Relaxed crystal structures

Co3C2 (P63/mmc), relaxed in r2SCAN:
{"group": "P6_3/mmc", "cell": {"a": 2.446, "c": 22.186}, "sites": [["Co", "2c", "1/3", "2/3", 0.25], ["Co", "4f", "1/3", "2/3", 0.6604], ["C", "4f", "1/3", "2/3", 0]]}

Co3C2 (P-3m1), relaxed in r2SCAN:
{"group": "P-3m1", "cell": {"a": 2.444, "c": 11.259}, "sites": [["Co", "1a", 0, 0, 0], ["Co", "2d", "1/3", "2/3", 0.1777], ["C", "2d", "1/3", "2/3", 0.5]]}

Co3C2 (Pnma), relaxed in r2SCAN:
{"group": "Pnma", "cell": {"a": 5.508, "b": 2.774, "c": 10.682}, "sites": [["Co", "4c", 0.0465, 0.25, 0.4024], ["Co", "4c", 0.1727, 0.25, 0.7742], ["Co", "4c", 0.8715, 0.25, 0.9285], ["C", "4c", 0.1053, 0.25, 0.2151], ["C", "4c", 0.2369, 0.25, 0.9546]]}

Co3C2 (Immm), relaxed in r2SCAN:
{"group": "Immm", "cell": {"a": 2.95, "b": 8.906, "c": 3.674}, "sites": [["Co", "2c", 0.5, 0.5, 0], ["Co", "4h", 0, 0.2801, 0.5], ["C", "4g", 0, 0.3493, 0]]}

Co3C2 (P-3m1), relaxed in r2SCAN:
{"group": "P-3m1", "cell": {"a": 2.472, "c": 75.528}, "sites": [["Co", "2d", "1/3", "2/3", 0.0135], ["Co", "2c", 0, 0, 0.0404], ["Co", "2d", "2/3", "1/3", 0.0673], ["Co", "2d", "1/3", "2/3", 0.0942], ["Co", "2c", 0, 0, 0.1212], ["Co", "2d", "2/3", "1/3", 0.1481], ["Co", "2d", "1/3", "2/3", 0.175], ["Co", "2c", 0, 0, 0.2019], ["Co", "2d", "2/3", "1/3", 0.2289], ["Co", "2d", "1/3", "2/3", 0.2556], ["Co", "2c", 0, 0, 0.2829], ["Co", "2d", "2/3", "1/3", 0.3085], ["C", "2d", "2/3", "1/3", 0.3377], ["C", "2d", "1/3", "2/3", 0.3375], ["C", "2c", 0, 0, 0.3834], ["C", "2d", "1/3", "2/3", 0.3834], ["C", "2c", 0, 0, 0.43], ["C", "2d", "2/3", "1/3", 0.43], ["C", "2c", 0, 0, 0.4767], ["C", "2d", "1/3", "2/3", 0.4767]]}

Co3C2 (P-3m1), relaxed in r2SCAN:
{"group": "P-3m1", "cell": {"a": 2.465, "c": 79.031}, "sites": [["Co", "2d", "1/3", "2/3", 0.0129], ["Co", "2c", 0, 0, 0.0386], ["Co", "2d", "2/3", "1/3", 0.0644], ["Co", "2d", "1/3", "2/3", 0.0901], ["Co", "2c", 0, 0, 0.1159], ["Co", "2d", "2/3", "1/3", 0.1416], ["Co", "2d", "1/3", "2/3", 0.1674], ["Co", "2c", 0, 0, 0.1931], ["Co", "2d", "2/3", "1/3", 0.2189], ["Co", "2d", "1/3", "2/3", 0.2446], ["Co", "2c", 0, 0, 0.2706], ["Co", "2d", "2/3", "1/3", 0.2954], ["C", "2c", 0, 0, 0.3435], ["C", "2d", "1/3", "2/3", 0.3435], ["C", "2c", 0, 0, 0.3883], ["C", "2d", "2/3", "1/3", 0.3883], ["C", "2c", 0, 0, 0.433], ["C", "2d", "1/3", "2/3", 0.433], ["C", "2c", 0, 0, 0.4777], ["C", "2d", "2/3", "1/3", 0.4777]]}

Co3C2 (P4/mbm), relaxed in r2SCAN:
{"group": "P4/mbm", "cell": {"a": 4.991, "c": 3.44}, "sites": [["Co", "2a", 0, 0, 0], ["Co", "4h", 0.2279, 0.7279, 0.5], ["C", "4g", 0.398, 0.898, 0]]}

Co3C2 (P-3m1), relaxed in r2SCAN:
{"group": "P-3m1", "cell": {"a": 2.497, "c": 65.321}, "sites": [["Co", "2d", "1/3", "2/3", 0.0155], ["Co", "2c", 0, 0, 0.0465], ["Co", "2d", "2/3", "1/3", 0.0774], ["Co", "2d", "1/3", "2/3", 0.1084], ["Co", "2c", 0, 0, 0.1394], ["Co", "2d", "2/3", "1/3", 0.1703], ["Co", "2d", "1/3", "2/3", 0.2013], ["Co", "2c", 0, 0, 0.2323], ["Co", "2d", "2/3", "1/3", 0.2633], ["Co", "2d", "1/3", "2/3", 0.2942], ["Co", "2c", 0, 0, 0.3253], ["Co", "2d", "2/3", "1/3", 0.3553], ["C", "2d", "2/3", "1/3", 0.386], ["C", "2c", 0, 0, 0.3932], ["C", "2c", 0, 0, 0.4174], ["C", "2d", "1/3", "2/3", 0.4251], ["C", "2d", "1/3", "2/3", 0.4488], ["C", "2d", "2/3", "1/3", 0.4567], ["C", "2d", "2/3", "1/3", 0.4803], ["C", "2c", 0, 0, 0.4882]]}

Co3C2 (C2/m), relaxed in r2SCAN:
{"group": "C2/m", "cell": {"a": 91.327, "b": 2.471, "c": 3.517, "beta": 91.72}, "sites": [["Co", "4i", 0.0935, 0, 0.1285], ["Co", "4i", 0.1207, 0, 0.1495], ["Co", "4i", 0.1479, 0, 0.1705], ["Co", "4i", 0.1751, 0, 0.1917], ["Co", "4i", 0.2023, 0, 0.2128], ["Co", "4i", 0.2296, 0, 0.2341], ["Co", "4i", 0.2568, 0, 0.2553], ["Co", "4i", 0.284, 0, 0.2765], ["Co", "4i", 0.3112, 0, 0.2977], ["Co", "4i", 0.3385, 0, 0.3189], ["Co", "4i", 0.3656, 0, 0.3399], ["Co", "4i", 0.3925, 0, 0.3606], ["C", "4i", 0.0155, 0, 0.5273], ["C", "4i", 0.031, 0, 0.5533], ["C", "4i", 0.062, 0, 0.5974], ["C", "4i", 0.0777, 0, 0.6148], ["C", "4i", 0.4139, 0, 0.377], ["C", "4i", 0.4457, 0, 0.4124], ["C", "4i", 0.4612, 0, 0.4346], ["C", "4i", 0.4922, 0, 0.4862]]}
